Relaxed structures from a DFT study of CH3CHCH adsorbed on Ir(111)

They can include metastable forms and reference structures, such as a clean host or a free molecule. Learned potentials proposed many of the starting structures, and made any amorphous part.

A slab (C3H5Ir96), relaxed in rev-vdW-DF2 with the first 64 atoms held:
104
Lattice="10.9144 0 0 -5.4572 9.4522 0 0 0 27.5" pbc="T T F"
Ir 1.364 0.788 6
Ir 4.093 0.788 6
Ir 6.822 0.788 6
Ir 9.55 0.788 6
Ir 0 3.151 6
Ir 2.729 3.151 6
Ir 5.457 3.151 6
Ir 8.186 3.151 6
Ir -1.364 5.514 6
Ir 1.364 5.514 6
Ir 4.093 5.514 6
Ir 6.822 5.514 6
Ir -2.729 7.877 6
Ir 0 7.877 6
Ir 2.729 7.877 6
Ir 5.457 7.877 6
Ir 0 0 8.228
Ir 2.729 0 8.228
Ir 5.457 0 8.228
Ir 8.186 0 8.228
Ir -1.364 2.363 8.228
Ir 1.364 2.363 8.228
Ir 4.093 2.363 8.228
Ir 6.822 2.363 8.228
Ir -2.729 4.726 8.228
Ir 0 4.726 8.228
Ir 2.729 4.726 8.228
Ir 5.457 4.726 8.228
Ir -4.093 7.089 8.228
Ir -1.364 7.089 8.228
Ir 1.364 7.089 8.228
Ir 4.093 7.089 8.228
Ir 0 1.575 10.456
Ir 2.729 1.575 10.456
Ir 5.457 1.575 10.456
Ir 8.186 1.575 10.456
Ir -1.364 3.938 10.456
Ir 1.364 3.938 10.456
Ir 4.093 3.938 10.456
Ir 6.822 3.938 10.456
Ir -2.729 6.301 10.456
Ir 0 6.301 10.456
Ir 2.729 6.301 10.456
Ir 5.457 6.301 10.456
Ir -4.093 8.665 10.456
Ir -1.364 8.665 10.456
Ir 1.364 8.665 10.456
Ir 4.093 8.665 10.456
Ir 1.364 0.788 12.684
Ir 4.093 0.788 12.684
Ir 6.822 0.788 12.684
Ir 9.55 0.788 12.684
Ir 0 3.151 12.684
Ir 2.729 3.151 12.684
Ir 5.457 3.151 12.684
Ir 8.186 3.151 12.684
Ir -1.364 5.514 12.684
Ir 1.364 5.514 12.684
Ir 4.093 5.514 12.684
Ir 6.822 5.514 12.684
Ir -2.729 7.877 12.684
Ir 0 7.877 12.684
Ir 2.729 7.877 12.684
Ir 5.457 7.877 12.684
Ir 0.002 0.001 14.907
Ir 5.456 0.001 14.908
Ir 8.187 0.007 14.896
Ir -1.365 2.372 14.902
Ir 1.365 2.362 14.895
Ir 4.102 2.364 14.898
Ir 6.834 2.373 14.904
Ir -2.724 4.723 14.915
Ir -0.01 4.721 14.901
Ir 2.729 4.724 14.907
Ir 5.47 4.727 14.905
Ir -4.085 7.077 14.907
Ir -1.366 7.074 14.903
Ir 1.357 7.084 14.899
Ir 4.095 7.088 14.895
Ir -2.725 9.444 14.897
Ir 0.018 1.561 17.081
Ir 2.745 1.566 17.078
Ir 5.47 1.583 17.084
Ir 8.195 1.556 17.07
Ir 1.388 3.93 17.08
Ir 4.097 3.93 17.084
Ir 0.022 6.305 17.072
Ir 2.728 6.303 17.082
Ir 5.421 6.323 17.067
Ir -4.084 8.667 17.084
Ir -1.366 8.651 17.084
Ir 1.37 8.663 17.082
Ir 4.09 8.666 17.081
Ir -1.3 3.906 17.173
Ir 6.809 3.948 17.188
Ir -2.742 6.308 17.185
C 7.745 4.971 18.746
C -1.944 4.254 19.177
H 7.069 5.396 19.508
H 8.735 3.259 19.593
H -0.686 5.971 19.672
C -0.979 4.991 20.089
H -0.068 4.401 20.259
H -1.461 5.174 21.068

A slab (C3H5Ir96), relaxed in rev-vdW-DF2 with the first 64 atoms held:
104
Lattice="10.9144 0 0 -5.4572 9.4522 0 0 0 27.5" pbc="T T F"
Ir 1.364 0.788 6
Ir 4.093 0.788 6
Ir 6.822 0.788 6
Ir 9.55 0.788 6
Ir 0 3.151 6
Ir 2.729 3.151 6
Ir 5.457 3.151 6
Ir 8.186 3.151 6
Ir -1.364 5.514 6
Ir 1.364 5.514 6
Ir 4.093 5.514 6
Ir 6.822 5.514 6
Ir -2.729 7.877 6
Ir 0 7.877 6
Ir 2.729 7.877 6
Ir 5.457 7.877 6
Ir 0 0 8.228
Ir 2.729 0 8.228
Ir 5.457 0 8.228
Ir 8.186 0 8.228
Ir -1.364 2.363 8.228
Ir 1.364 2.363 8.228
Ir 4.093 2.363 8.228
Ir 6.822 2.363 8.228
Ir -2.729 4.726 8.228
Ir 0 4.726 8.228
Ir 2.729 4.726 8.228
Ir 5.457 4.726 8.228
Ir -4.093 7.089 8.228
Ir -1.364 7.089 8.228
Ir 1.364 7.089 8.228
Ir 4.093 7.089 8.228
Ir 0 1.575 10.456
Ir 2.729 1.575 10.456
Ir 5.457 1.575 10.456
Ir 8.186 1.575 10.456
Ir -1.364 3.938 10.456
Ir 1.364 3.938 10.456
Ir 4.093 3.938 10.456
Ir 6.822 3.938 10.456
Ir -2.729 6.301 10.456
Ir 0 6.301 10.456
Ir 2.729 6.301 10.456
Ir 5.457 6.301 10.456
Ir -4.093 8.665 10.456
Ir -1.364 8.665 10.456
Ir 1.364 8.665 10.456
Ir 4.093 8.665 10.456
Ir 1.364 0.788 12.684
Ir 4.093 0.788 12.684
Ir 6.822 0.788 12.684
Ir 9.55 0.788 12.684
Ir 0 3.151 12.684
Ir 2.729 3.151 12.684
Ir 5.457 3.151 12.684
Ir 8.186 3.151 12.684
Ir -1.364 5.514 12.684
Ir 1.364 5.514 12.684
Ir 4.093 5.514 12.684
Ir 6.822 5.514 12.684
Ir -2.729 7.877 12.684
Ir 0 7.877 12.684
Ir 2.729 7.877 12.684
Ir 5.457 7.877 12.684
Ir -1.352 2.362 14.898
Ir 1.372 2.382 14.93
Ir 4.093 2.361 14.897
Ir 6.829 2.359 14.893
Ir -2.72 4.726 14.898
Ir 0.009 4.733 14.912
Ir 2.725 4.719 14.9
Ir 5.459 4.722 14.9
Ir -4.088 7.087 14.901
Ir -1.358 7.083 14.896
Ir 1.357 7.077 14.903
Ir 4.075 7.065 14.937
Ir -5.448 9.449 14.894
Ir -2.724 9.449 14.903
Ir 0.005 9.446 14.897
Ir 2.734 9.443 14.901
Ir 2.755 1.549 17.083
Ir 0.01 1.554 17.077
Ir 5.472 1.566 17.079
Ir 8.207 1.565 17.084
Ir -1.393 3.908 17.073
Ir 4.144 3.91 17.076
Ir 6.838 3.928 17.08
Ir -2.7 6.289 17.08
Ir 2.8 6.33 17.133
Ir 5.5 6.292 17.083
Ir -1.339 8.644 17.079
Ir -4.076 8.657 17.08
Ir 1.375 8.706 17.078
Ir 4.121 8.661 17.081
Ir 1.391 3.865 17.207
Ir -0.007 6.317 17.196
C 1.239 5.551 18.572
H 2.18 6.189 18.926
C 1.149 4.327 19.33
H 0.134 4.026 19.614
H 3.223 4.226 19.951
C 2.227 3.901 20.289
H 2.242 2.807 20.39
H 2.033 4.33 21.288

A slab (C3H5Ir96), relaxed in rev-vdW-DF2 with the first 64 atoms held:
104
Lattice="10.9144 0 0 -5.4572 9.4522 0 0 0 27.5" pbc="T T F"
Ir 1.364 0.788 6
Ir 4.093 0.788 6
Ir 6.822 0.788 6
Ir 9.55 0.788 6
Ir 0 3.151 6
Ir 2.729 3.151 6
Ir 5.457 3.151 6
Ir 8.186 3.151 6
Ir -1.364 5.514 6
Ir 1.364 5.514 6
Ir 4.093 5.514 6
Ir 6.822 5.514 6
Ir -2.729 7.877 6
Ir 0 7.877 6
Ir 2.729 7.877 6
Ir 5.457 7.877 6
Ir 0 0 8.228
Ir 2.729 0 8.228
Ir 5.457 0 8.228
Ir 8.186 0 8.228
Ir -1.364 2.363 8.228
Ir 1.364 2.363 8.228
Ir 4.093 2.363 8.228
Ir 6.822 2.363 8.228
Ir -2.729 4.726 8.228
Ir 0 4.726 8.228
Ir 2.729 4.726 8.228
Ir 5.457 4.726 8.228
Ir -4.093 7.089 8.228
Ir -1.364 7.089 8.228
Ir 1.364 7.089 8.228
Ir 4.093 7.089 8.228
Ir 0 1.575 10.456
Ir 2.729 1.575 10.456
Ir 5.457 1.575 10.456
Ir 8.186 1.575 10.456
Ir -1.364 3.938 10.456
Ir 1.364 3.938 10.456
Ir 4.093 3.938 10.456
Ir 6.822 3.938 10.456
Ir -2.729 6.301 10.456
Ir 0 6.301 10.456
Ir 2.729 6.301 10.456
Ir 5.457 6.301 10.456
Ir -4.093 8.665 10.456
Ir -1.364 8.665 10.456
Ir 1.364 8.665 10.456
Ir 4.093 8.665 10.456
Ir 1.364 0.788 12.684
Ir 4.093 0.788 12.684
Ir 6.822 0.788 12.684
Ir 9.55 0.788 12.684
Ir 0 3.151 12.684
Ir 2.729 3.151 12.684
Ir 5.457 3.151 12.684
Ir 8.186 3.151 12.684
Ir -1.364 5.514 12.684
Ir 1.364 5.514 12.684
Ir 4.093 5.514 12.684
Ir 6.822 5.514 12.684
Ir -2.729 7.877 12.684
Ir 0 7.877 12.684
Ir 2.729 7.877 12.684
Ir 5.457 7.877 12.684
Ir -1.36 2.354 14.896
Ir 1.365 2.361 14.9
Ir 4.098 2.37 14.894
Ir 6.824 2.364 14.907
Ir -2.724 4.722 14.895
Ir 0.007 4.722 14.895
Ir 2.737 4.745 14.93
Ir 5.466 4.742 14.914
Ir -1.363 7.086 14.906
Ir 1.381 7.083 14.915
Ir 4.098 7.097 14.882
Ir 6.814 7.074 14.914
Ir -2.731 9.447 14.89
Ir 0.011 9.447 14.894
Ir 2.734 9.441 14.899
Ir 5.454 9.433 14.911
Ir 0.009 1.566 17.082
Ir 2.742 1.565 17.079
Ir 5.463 1.567 17.078
Ir 8.204 1.567 17.084
Ir -1.351 3.926 17.081
Ir 1.365 3.911 17.081
Ir 4.108 3.889 17.074
Ir 6.848 3.914 17.083
Ir -2.695 6.287 17.084
Ir -0.001 6.286 17.078
Ir -4.045 8.676 17.068
Ir -1.355 8.661 17.079
Ir 1.336 8.685 17.075
Ir 2.708 6.27 17.15
Ir 5.523 6.261 17.197
Ir 4.098 8.708 17.189
C 4.107 7.188 18.511
H 3.013 6.673 18.874
C 5.166 6.659 19.333
H 5.905 7.397 19.665
H 4.213 4.791 19.884
C 4.968 5.496 20.265
H 5.911 4.948 20.402
H 4.643 5.861 21.256

A slab (C3H5Ir96), relaxed in rev-vdW-DF2 with the first 64 atoms held:
104
Lattice="10.9144 0 0 -5.4572 9.4522 0 0 0 27.5" pbc="T T F"
Ir 1.364 0.788 6
Ir 4.093 0.788 6
Ir 6.822 0.788 6
Ir 9.55 0.788 6
Ir 0 3.151 6
Ir 2.729 3.151 6
Ir 5.457 3.151 6
Ir 8.186 3.151 6
Ir -1.364 5.514 6
Ir 1.364 5.514 6
Ir 4.093 5.514 6
Ir 6.822 5.514 6
Ir -2.729 7.877 6
Ir 0 7.877 6
Ir 2.729 7.877 6
Ir 5.457 7.877 6
Ir 0 0 8.228
Ir 2.729 0 8.228
Ir 5.457 0 8.228
Ir 8.186 0 8.228
Ir -1.364 2.363 8.228
Ir 1.364 2.363 8.228
Ir 4.093 2.363 8.228
Ir 6.822 2.363 8.228
Ir -2.729 4.726 8.228
Ir 0 4.726 8.228
Ir 2.729 4.726 8.228
Ir 5.457 4.726 8.228
Ir -4.093 7.089 8.228
Ir -1.364 7.089 8.228
Ir 1.364 7.089 8.228
Ir 4.093 7.089 8.228
Ir 0 1.575 10.456
Ir 2.729 1.575 10.456
Ir 5.457 1.575 10.456
Ir 8.186 1.575 10.456
Ir -1.364 3.938 10.456
Ir 1.364 3.938 10.456
Ir 4.093 3.938 10.456
Ir 6.822 3.938 10.456
Ir -2.729 6.301 10.456
Ir 0 6.301 10.456
Ir 2.729 6.301 10.456
Ir 5.457 6.301 10.456
Ir -4.093 8.665 10.456
Ir -1.364 8.665 10.456
Ir 1.364 8.665 10.456
Ir 4.093 8.665 10.456
Ir 1.364 0.788 12.684
Ir 4.093 0.788 12.684
Ir 6.822 0.788 12.684
Ir 9.55 0.788 12.684
Ir 0 3.151 12.684
Ir 2.729 3.151 12.684
Ir 5.457 3.151 12.684
Ir 8.186 3.151 12.684
Ir -1.364 5.514 12.684
Ir 1.364 5.514 12.684
Ir 4.093 5.514 12.684
Ir 6.822 5.514 12.684
Ir -2.729 7.877 12.684
Ir 0 7.877 12.684
Ir 2.729 7.877 12.684
Ir 5.457 7.877 12.684
Ir 5.46 0.001 14.899
Ir 8.19 0 14.9
Ir -1.364 2.366 14.899
Ir 1.368 2.363 14.894
Ir 4.103 2.365 14.898
Ir 6.83 2.371 14.898
Ir 0 4.73 14.899
Ir 2.737 4.727 14.897
Ir 5.475 4.72 14.9
Ir 8.182 4.727 14.912
Ir -4.084 7.08 14.898
Ir -1.38 7.076 14.931
Ir 1.369 7.093 14.899
Ir 4.126 7.077 14.939
Ir -5.452 9.447 14.896
Ir -2.723 9.444 14.899
Ir 0.014 1.568 17.08
Ir 2.744 1.569 17.079
Ir 5.476 1.588 17.08
Ir 8.189 1.584 17.079
Ir -1.312 3.908 17.075
Ir 1.378 3.936 17.081
Ir 4.059 3.912 17.077
Ir 0.03 6.306 17.078
Ir 2.725 6.304 17.079
Ir -4.083 8.702 17.075
Ir -1.348 8.676 17.083
Ir 1.37 8.671 17.079
Ir 4.092 8.687 17.083
Ir 6.823 3.904 17.192
Ir -2.655 6.329 17.213
Ir 5.401 6.329 17.153
C 6.848 5.393 18.544
H 5.798 5.912 18.89
C -2.989 5.944 19.335
H -1.778 4.15 19.534
H -3.231 6.883 19.85
C -2 5.089 20.075
H -1.056 5.631 20.233
H -2.411 4.814 21.063

A slab (C3H5Ir96), relaxed in rev-vdW-DF2 with the first 64 atoms held:
104
Lattice="10.9144 0 0 -5.4572 9.4522 0 0 0 27.5" pbc="T T F"
Ir 1.364 0.788 6
Ir 4.093 0.788 6
Ir 6.822 0.788 6
Ir 9.55 0.788 6
Ir 0 3.151 6
Ir 2.729 3.151 6
Ir 5.457 3.151 6
Ir 8.186 3.151 6
Ir -1.364 5.514 6
Ir 1.364 5.514 6
Ir 4.093 5.514 6
Ir 6.822 5.514 6
Ir -2.729 7.877 6
Ir 0 7.877 6
Ir 2.729 7.877 6
Ir 5.457 7.877 6
Ir 0 0 8.228
Ir 2.729 0 8.228
Ir 5.457 0 8.228
Ir 8.186 0 8.228
Ir -1.364 2.363 8.228
Ir 1.364 2.363 8.228
Ir 4.093 2.363 8.228
Ir 6.822 2.363 8.228
Ir -2.729 4.726 8.228
Ir 0 4.726 8.228
Ir 2.729 4.726 8.228
Ir 5.457 4.726 8.228
Ir -4.093 7.089 8.228
Ir -1.364 7.089 8.228
Ir 1.364 7.089 8.228
Ir 4.093 7.089 8.228
Ir 0 1.575 10.456
Ir 2.729 1.575 10.456
Ir 5.457 1.575 10.456
Ir 8.186 1.575 10.456
Ir -1.364 3.938 10.456
Ir 1.364 3.938 10.456
Ir 4.093 3.938 10.456
Ir 6.822 3.938 10.456
Ir -2.729 6.301 10.456
Ir 0 6.301 10.456
Ir 2.729 6.301 10.456
Ir 5.457 6.301 10.456
Ir -4.093 8.665 10.456
Ir -1.364 8.665 10.456
Ir 1.364 8.665 10.456
Ir 4.093 8.665 10.456
Ir 1.364 0.788 12.684
Ir 4.093 0.788 12.684
Ir 6.822 0.788 12.684
Ir 9.55 0.788 12.684
Ir 0 3.151 12.684
Ir 2.729 3.151 12.684
Ir 5.457 3.151 12.684
Ir 8.186 3.151 12.684
Ir -1.364 5.514 12.684
Ir 1.364 5.514 12.684
Ir 4.093 5.514 12.684
Ir 6.822 5.514 12.684
Ir -2.729 7.877 12.684
Ir 0 7.877 12.684
Ir 2.729 7.877 12.684
Ir 5.457 7.877 12.684
Ir 6.819 2.346 14.895
Ir 9.544 2.34 14.908
Ir 1.358 2.355 14.891
Ir 4.101 2.357 14.896
Ir 0.002 4.729 14.904
Ir 2.731 4.732 14.893
Ir 5.46 4.725 14.905
Ir 8.189 4.717 14.893
Ir -4.089 7.083 14.893
Ir -1.352 7.088 14.893
Ir 1.377 7.109 14.924
Ir 4.094 7.102 14.914
Ir -2.724 9.447 14.909
Ir 0.019 9.447 14.914
Ir 5.445 9.436 14.912
Ir 2.722 9.451 14.896
Ir 0.046 1.586 17.069
Ir 2.734 1.572 17.08
Ir 5.421 1.599 17.077
Ir -1.361 3.927 17.08
Ir 1.375 3.928 17.078
Ir 4.096 3.929 17.08
Ir 6.839 3.927 17.083
Ir 2.752 6.244 17.075
Ir -2.718 6.285 17.078
Ir -0.001 6.268 17.078
Ir 5.484 6.273 17.084
Ir -4.064 8.647 17.081
Ir -1.378 8.652 17.078
Ir 8.188 1.621 17.165
Ir 4.167 8.615 17.174
Ir 1.318 8.628 17.287
C 8.211 0.065 18.404
H 0.786 8.247 18.746
C 3.667 8.979 19.347
H -0.576 1.295 19.669
H 3.376 8.022 19.796
C 10.071 0.351 20.171
H 5.535 9.244 20.386
H 9.592 0.602 21.135
